Relaxed structures from a DFT study of C on In's site at the P core of the 30° Shockley partial in InP (F-43m)

They can include metastable forms and reference structures, such as a clean host or a free molecule. Learned potentials proposed many of the starting structures, and made any amorphous part.

The defect in the dipole's cell (CIn287P288, charge +1), relaxed in r2SCAN:
576
Lattice="22.3452 -20.4671 0.9988 21.172 20.4671 -0.9253 0 0 16.707" pbc="T T T"
P 13.01 9.773 -0.406
In 15.437 10.625 -0.277
In 29.9 10.624 -0.329
P 15.473 13.191 -0.251
P 17.891 6.38 -0.228
P 25.137 6.375 -0.187
In 20.312 7.225 -0.189
In 27.538 7.226 -0.243
P 20.293 9.782 -0.202
P 27.505 9.781 -0.241
In 22.708 10.632 -0.195
P 22.722 13.189 -0.152
In 17.9 14.041 -0.169
In 25.132 14.04 -0.184
In 25.206 3.82 -0.126
P 17.977 16.601 -0.076
P 25.159 16.593 -0.085
In 22.928 0.41 0.022
In 20.406 17.47 -0.049
P 13.44 -0.473 0.094
In 27.988 -2.989 0.241
P 10.825 -3.865 0.3
P 30.531 -7.241 0.392
In 11.062 -6.461 0.384
P 32.979 -3.753 0.382
In 32.951 -6.339 0.489
P 8.701 -7.306 0.676
In 6.363 -2.979 0.833
In 35.421 -2.933 0.85
P 6.346 -0.431 0.952
In 4.019 0.484 1.026
P 42.943 -0.436 1.105
In 40.546 0.426 1.16
P 35.609 -0.395 1.265
P 4.405 3.009 1.254
In 6.878 3.783 1.31
P 6.929 6.35 1.418
In 35.921 3.903 1.516
P 35.965 6.452 1.549
In 9.363 7.183 1.61
P 9.916 -0.697 1.734
P 11.886 2.915 1.73
P 33.52 3.128 1.695
In 31.146 7.294 1.714
P 31.129 9.839 1.742
In 11.798 10.658 1.664
In 14.298 3.817 1.847
P 14.243 6.375 1.763
P 28.761 6.392 1.836
P 16.658 9.784 1.823
P 19.169 2.965 1.949
In 28.817 3.833 1.904
P 21.518 6.368 1.908
In 16.668 7.224 1.851
In 23.929 7.217 1.904
P 23.899 9.773 1.896
In 19.079 10.631 1.884
In 26.305 10.62 1.861
P 19.102 13.191 1.923
P 26.289 13.174 1.906
In 21.519 14.044 1.944
P 31.266 -0.458 1.999
P 26.423 2.968 1.964
In 21.584 3.812 1.971
P 21.576 16.603 2.042
In 23.987 17.473 2.029
P 16.901 -0.433 2.149
P 24.168 -0.446 2.107
In 12.187 0.401 2.12
In 19.315 0.413 2.115
In 26.566 0.413 2.082
In 21.934 -16.618 2.249
P 21.914 -3.84 2.241
In 16.993 -2.991 2.223
P 19.523 -17.483 2.292
P 22.004 -14.061 2.33
In 24.421 -13.212 2.339
P 19.577 -7.236 2.333
In 21.989 -6.394 2.324
P 14.556 -3.831 2.265
In 24.329 -2.998 2.262
In 33.507 0.662 2.332
In 17.2 -13.184 2.389
P 24.445 -10.653 2.364
P 17.199 -10.633 2.407
In 19.608 -9.79 2.361
In 26.869 -9.818 2.413
P 26.858 -7.257 2.378
In 14.717 -6.383 2.397
P 29.232 -3.847 2.359
In 31.65 -2.962 2.404
In 12.347 -9.743 2.522
P 12.292 -7.168 2.513
In 29.279 -6.407 2.459
P 31.731 -10.705 2.558
P 34.169 -7.229 2.603
In 9.922 -3.126 2.609
In 7.508 -6.444 2.773
In 36.604 -6.406 2.827
P 7.526 -3.9 2.872
P 36.667 -3.843 2.918
In 7.789 0.412 2.876
In 39.117 -3.011 3.021
P 2.95 -0.435 3.133
P 39.364 -0.459 3.239
In 0.562 0.437 3.174
In 36.978 0.382 3.337
P 8.135 2.912 3.405
P 37.095 2.966 3.563
In 34.765 7.304 3.644
P 10.585 6.304 3.728
In 10.589 3.722 3.759
In 32.376 3.992 3.815
P 32.345 6.519 3.803
In 13.002 7.208 3.834
P 13.01 9.783 3.773
In 29.921 10.649 3.849
In 27.552 7.231 3.93
P 27.521 9.786 3.936
In 15.436 10.633 3.903
P 15.464 13.198 3.928
P 15.523 2.969 3.968
P 30.035 2.968 3.975
In 17.95 3.815 4.025
In 25.212 3.816 4.046
P 17.886 6.372 3.951
P 25.149 6.373 3.988
In 20.304 7.219 3.99
P 20.285 9.778 3.976
In 22.698 10.629 3.987
P 22.709 13.188 4.03
In 17.892 14.039 4.016
In 25.114 14.047 4.009
In 30.119 0.39 4.127
P 22.81 2.963 4.066
P 17.955 16.599 4.119
P 25.167 16.609 4.104
In 20.378 17.463 4.145
P 27.733 -0.457 4.205
P 20.566 -0.44 4.188
In 15.643 0.424 4.216
In 22.966 0.411 4.187
P 23.125 -17.473 4.337
In 25.548 -16.608 4.348
P 18.26 -3.834 4.305
In 20.676 -2.994 4.307
P 13.203 -0.436 4.333
In 18.317 -16.623 4.39
P 25.628 -14.053 4.434
In 20.797 -13.206 4.423
P 20.812 -10.647 4.448
In 23.227 -9.801 4.448
P 23.206 -7.244 4.42
In 18.357 -6.387 4.413
P 25.559 -3.852 4.368
In 13.473 -2.985 4.423
In 27.977 -3.002 4.419
P 18.388 -14.062 4.463
In 28.061 -13.228 4.495
P 28.096 -10.662 4.511
In 15.99 -9.785 4.497
P 15.95 -7.233 4.465
In 25.626 -6.409 4.454
P 32.995 -3.735 4.55
P 13.579 -10.615 4.576
In 30.523 -9.81 4.625
P 30.537 -7.233 4.566
In 11.111 -6.38 4.662
In 32.956 -6.324 4.662
P 11.079 -3.8 4.735
P 8.731 -7.268 4.83
In 6.399 -3.003 4.99
In 35.466 -2.977 5.019
P 6.699 -0.446 5.055
In 33.591 0.656 5.143
In 4.266 0.433 5.17
P 42.877 -0.444 5.312
In 40.491 0.431 5.374
P 4.437 2.987 5.421
P 35.837 -0.47 5.472
In 6.88 3.813 5.48
P 6.934 6.375 5.588
In 35.951 3.917 5.663
P 35.97 6.465 5.72
In 9.366 7.203 5.786
In 11.8 10.669 5.841
P 11.841 2.885 5.926
P 33.569 3.106 5.871
P 14.231 6.359 5.944
In 31.138 7.295 5.913
P 31.13 9.835 5.927
In 14.272 3.795 6.032
In 28.812 3.83 6.042
P 28.756 6.387 6.014
In 16.659 7.216 6.027
P 16.653 9.777 5.999
In 26.309 10.62 6.032
P 19.189 2.976 6.124
P 26.419 2.965 6.141
In 21.599 3.821 6.145
P 21.526 6.375 6.082
In 23.936 7.22 6.074
P 23.902 9.775 6.07
In 19.075 10.625 6.063
P 19.1 13.185 6.101
P 26.3 13.173 6.081
In 21.514 14.042 6.127
P 31.476 -0.383 6.206
P 21.579 16.601 6.22
In 23.985 17.479 6.211
P 16.965 -0.437 6.253
P 24.155 -0.448 6.301
In 19.357 0.426 6.254
In 26.548 0.412 6.285
In 21.922 -16.611 6.43
P 21.905 -3.837 6.412
In 17.105 -2.99 6.416
In 24.323 -3.001 6.436
P 19.51 -17.477 6.47
P 21.999 -14.054 6.508
In 24.416 -13.197 6.519
P 24.446 -10.64 6.541
In 19.607 -9.786 6.536
P 19.571 -7.23 6.506
In 21.985 -6.392 6.5
P 14.719 -3.86 6.47
P 29.258 -3.823 6.529
In 12.095 0.395 6.538
In 17.207 -13.179 6.56
P 17.197 -10.628 6.582
In 26.872 -9.806 6.591
P 26.867 -7.243 6.555
In 14.759 -6.413 6.57
In 29.291 -6.389 6.633
In 31.678 -2.916 6.571
P 31.734 -10.689 6.735
In 12.378 -9.832 6.689
P 12.368 -7.291 6.675
P 34.17 -7.22 6.78
In 7.53 -6.457 6.942
In 9.91 -3.098 6.932
In 36.607 -6.409 7.019
P 7.523 -3.912 7.056
P 36.666 -3.847 7.125
In 39.111 -2.997 7.222
P 2.998 -0.426 7.23
In 0.606 0.439 7.299
In 7.674 0.445 7.266
P 39.314 -0.44 7.47
In 36.933 0.472 7.574
P 8.089 2.964 7.594
P 9.93 -0.628 7.737
P 37.1 3.024 7.749
In 34.764 7.291 7.83
In 10.562 3.742 7.943
P 10.579 6.321 7.905
P 13.014 9.789 7.949
In 32.363 3.909 7.957
P 32.356 6.459 7.979
In 13 7.215 8.011
In 29.912 10.649 8.026
P 15.558 2.976 8.135
P 17.898 6.39 8.126
In 27.545 7.226 8.107
P 27.517 9.78 8.111
In 15.443 10.629 8.083
P 15.481 13.193 8.109
In 30.196 0.46 8.243
P 22.809 2.968 8.247
P 30.003 3.003 8.15
In 17.969 3.838 8.195
In 25.211 3.822 8.223
P 25.142 6.376 8.167
In 20.316 7.229 8.166
P 20.291 9.785 8.154
In 22.704 10.632 8.163
P 22.712 13.188 8.209
In 17.908 14.042 8.197
In 25.119 14.038 8.182
P 17.997 16.602 8.296
P 25.156 16.592 8.284
In 20.431 17.466 8.343
P 20.536 -0.432 8.377
P 27.806 -0.438 8.367
In 15.858 0.44 8.361
In 22.939 0.414 8.372
P 23.135 -17.472 8.504
In 25.558 -16.612 8.509
P 18.303 -3.833 8.519
P 25.568 -3.841 8.543
In 20.705 -2.984 8.5
P 13.526 -0.489 8.45
In 18.338 -16.607 8.577
P 25.632 -14.055 8.601
P 18.391 -14.048 8.643
In 20.801 -13.197 8.604
P 20.814 -10.638 8.625
In 23.23 -9.794 8.627
P 23.209 -7.235 8.596
In 18.366 -6.388 8.6
In 25.631 -6.401 8.63
In 13.563 -3.047 8.587
In 27.99 -2.99 8.585
In 28.062 -13.225 8.672
P 28.094 -10.659 8.69
In 15.987 -9.795 8.681
P 15.964 -7.244 8.658
P 30.532 -7.233 8.745
P 32.975 -3.746 8.729
P 13.576 -10.628 8.789
In 30.522 -9.81 8.806
In 11.193 -6.572 8.817
In 32.952 -6.334 8.841
P 11.252 -4.062 8.806
P 8.75 -7.28 9.001
In 6.374 -3.005 9.167
In 35.42 -2.963 9.197
P 6.402 -0.443 9.271
In 4.07 0.47 9.381
P 42.964 -0.439 9.479
In 40.573 0.429 9.529
P 35.655 -0.414 9.623
P 4.407 3.006 9.608
In 6.859 3.831 9.67
P 6.925 6.386 9.78
In 35.958 3.919 9.865
P 35.97 6.461 9.91
P 9.997 -0.683 9.977
In 9.365 7.194 9.973
In 11.8 10.661 10.02
P 11.896 2.92 10.064
P 33.543 3.157 10.074
P 14.25 6.383 10.115
In 31.139 7.307 10.066
P 31.132 9.849 10.102
In 14.305 3.824 10.19
In 28.806 3.845 10.246
P 28.758 6.402 10.195
In 16.674 7.231 10.205
P 16.666 9.791 10.182
P 23.913 9.787 10.248
In 19.089 10.638 10.243
In 26.32 10.639 10.207
P 19.181 2.979 10.305
P 26.419 2.973 10.319
In 21.593 3.827 10.324
P 21.526 6.382 10.262
In 23.936 7.231 10.255
P 19.119 13.199 10.286
P 26.326 13.193 10.251
In 21.539 14.053 10.314
P 31.302 -0.451 10.408
In 26.567 0.419 10.432
P 21.646 16.611 10.427
In 24.085 17.465 10.441
P 16.956 -0.431 10.504
P 24.172 -0.442 10.462
In 12.246 0.405 10.45
In 19.35 0.429 10.471
In 33.542 0.678 10.51
P 19.533 -17.478 10.647
In 21.944 -16.614 10.608
P 21.921 -3.833 10.603
In 17.113 -2.984 10.614
In 24.336 -2.995 10.618
P 22.006 -14.056 10.685
In 17.207 -13.177 10.743
In 24.425 -13.208 10.696
P 24.445 -10.648 10.718
In 19.609 -9.785 10.716
P 26.858 -7.252 10.734
P 19.578 -7.23 10.692
In 21.991 -6.389 10.68
P 14.738 -3.866 10.685
P 29.235 -3.838 10.711
P 17.199 -10.627 10.767
In 26.87 -9.815 10.773
In 14.758 -6.414 10.755
In 29.281 -6.403 10.813
In 31.662 -2.981 10.768
P 31.732 -10.694 10.916
In 12.377 -9.805 10.909
P 12.367 -7.267 10.94
In 10.095 -3.157 10.871
P 34.17 -7.227 10.957
In 7.554 -6.42 11.105
In 36.607 -6.412 11.184
P 7.646 -3.876 11.17
In 7.882 0.421 11.164
P 36.669 -3.847 11.272
In 39.12 -3.015 11.38
P 2.986 -0.437 11.492
In 0.594 0.434 11.536
P 39.365 -0.46 11.597
In 36.999 0.414 11.683
P 8.141 2.922 11.733
P 37.112 2.983 11.92
In 34.773 7.296 12.018
In 10.594 3.703 12.098
P 10.59 6.291 12.082
P 13.013 9.777 12.128
In 32.341 4.009 12.165
P 32.344 6.529 12.155
In 13.003 7.201 12.187
In 29.934 10.704 12.203
P 15.521 2.96 12.315
P 30.012 2.988 12.33
P 17.892 6.377 12.306
P 25.154 6.392 12.341
In 20.312 7.231 12.347
In 27.553 7.262 12.285
P 20.306 9.791 12.332
P 27.538 9.82 12.287
In 15.437 10.631 12.26
In 22.723 10.651 12.343
P 15.467 13.198 12.286
P 22.812 2.974 12.42
In 17.947 3.818 12.379
In 25.21 3.835 12.399
P 22.765 13.215 12.389
In 17.896 14.039 12.372
In 25.181 14.083 12.364
In 22.968 0.421 12.541
In 30.091 0.423 12.49
P 17.965 16.599 12.473
In 20.393 17.46 12.497
P 13.257 -0.502 12.623
P 27.725 -0.456 12.558
P 20.574 -0.435 12.553
In 15.669 0.412 12.554
P 23.138 -17.475 12.695
In 18.34 -16.613 12.747
In 25.561 -16.613 12.707
P 18.3 -3.835 12.716
P 25.561 -3.848 12.727
In 13.4 -3.086 12.71
In 20.705 -2.988 12.688
P 18.39 -14.054 12.82
P 25.631 -14.057 12.79
In 20.801 -13.2 12.778
P 20.812 -10.642 12.803
In 23.228 -9.797 12.803
P 23.206 -7.24 12.777
In 18.366 -6.389 12.783
In 25.627 -6.407 12.811
In 27.98 -3.003 12.776
In 28.064 -13.234 12.871
P 28.095 -10.667 12.874
In 15.997 -9.784 12.867
P 15.962 -7.236 12.852
P 30.531 -7.236 12.922
P 32.986 -3.755 12.912
P 13.593 -10.631 12.976
In 30.52 -9.813 12.985
In 32.954 -6.345 13.02
In 11.146 -6.212 12.963
P 11.012 -3.683 13.144
P 8.786 -7.209 13.173
P 4.214 -3.825 13.428
In 6.689 -2.953 13.361
In 35.447 -2.999 13.362
P 6.762 -0.403 13.372
In 4.301 0.428 13.521
P 42.878 -0.445 13.658
In 40.494 0.434 13.728
In 33.546 0.672 13.669
P 35.786 -0.464 13.771
P 4.457 2.979 13.78
In 6.915 3.758 13.852
In 35.966 3.919 14.023
P 6.945 6.332 13.953
P 35.972 6.461 14.092
In 9.368 7.185 14.139
P 33.559 3.136 14.21
In 11.799 10.657 14.195
P 11.793 2.774 14.274
P 14.214 6.315 14.295
In 31.134 7.315 14.262
P 31.129 9.855 14.275
In 14.237 3.736 14.377
In 28.792 3.851 14.404
P 21.54 6.391 14.437
P 28.753 6.406 14.366
In 16.643 7.194 14.379
In 23.952 7.253 14.429
P 16.65 9.762 14.353
P 23.946 9.819 14.425
In 19.074 10.62 14.414
In 26.358 10.698 14.383
P 26.415 13.278 14.437
P 19.188 2.978 14.478
P 26.407 2.972 14.492
In 21.6 3.832 14.499
P 19.11 13.183 14.452
In 21.528 14.045 14.472
In 24.032 17.477 14.529
P 16.951 -0.438 14.616
P 31.425 -0.408 14.553
In 19.349 0.426 14.613
In 26.527 0.418 14.635
P 21.614 16.604 14.56
P 24.141 -0.448 14.654
P 19.517 -17.477 14.828
In 21.93 -16.613 14.785
P 14.652 -3.846 14.826
P 21.913 -3.839 14.79
In 17.053 -2.992 14.784
In 24.328 -2.999 14.801
In 12.089 0.236 14.785
P 22 -14.056 14.862
In 17.209 -13.178 14.921
In 24.416 -13.199 14.872
P 17.2 -10.628 14.95
P 24.446 -10.642 14.894
In 19.61 -9.788 14.898
In 26.872 -9.809 14.949
P 19.576 -7.234 14.875
P 26.866 -7.245 14.911
In 14.738 -6.392 14.94
In 21.988 -6.394 14.861
P 29.254 -3.825 14.889
In 31.68 -2.947 14.942
P 12.326 -7.219 15.017
In 29.289 -6.393 14.992
P 31.733 -10.703 15.089
In 12.364 -9.769 15.052
P 34.167 -7.231 15.137
In 7.677 -6.323 15.302
In 36.6 -6.405 15.369
P 36.65 -3.838 15.474
P 7.952 -3.686 15.579
In 39.096 -2.998 15.561
P 3.002 -0.426 15.566
In 7.692 0.316 15.649
In 0.606 0.437 15.642
P 39.275 -0.438 15.799
In 36.887 0.468 15.935
P 8.131 2.851 15.961
C 9.539 -2.94 16.104
P 37.09 3.018 16.108
P 9.781 -1.121 16.22
In 34.755 7.308 16.192
In 10.574 3.707 16.3
In 32.345 3.917 16.328
P 10.579 6.289 16.254
P 32.351 6.466 16.318
In 12.996 7.197 16.36
P 15.536 2.965 16.49
P 29.988 3.005 16.492
In 17.955 3.827 16.546
In 30.155 0.461 16.605
P 22.803 2.965 16.6
P 20.522 -0.435 16.736
P 27.773 -0.442 16.705
In 15.81 0.431 16.707
In 13.327 -3.018 16.843
P 23.14 -17.475 16.858
In 18.33 -16.612 16.93
In 25.564 -16.612 16.858
P 18.264 -3.833 16.88
P 25.57 -3.845 16.901
In 20.676 -2.988 16.861
P 18.39 -14.055 16.998
P 25.633 -14.057 16.952
In 20.8 -13.203 16.957
In 28.068 -13.242 17.024
P 28.096 -10.674 17.042
P 20.817 -10.646 16.98
In 15.982 -9.784 17.041
In 23.231 -9.799 16.981
P 15.944 -7.231 17.025
P 23.212 -7.242 16.952
In 18.353 -6.388 16.957
In 25.631 -6.403 16.986
P 13.565 -10.602 17.138
In 30.52 -9.818 17.157
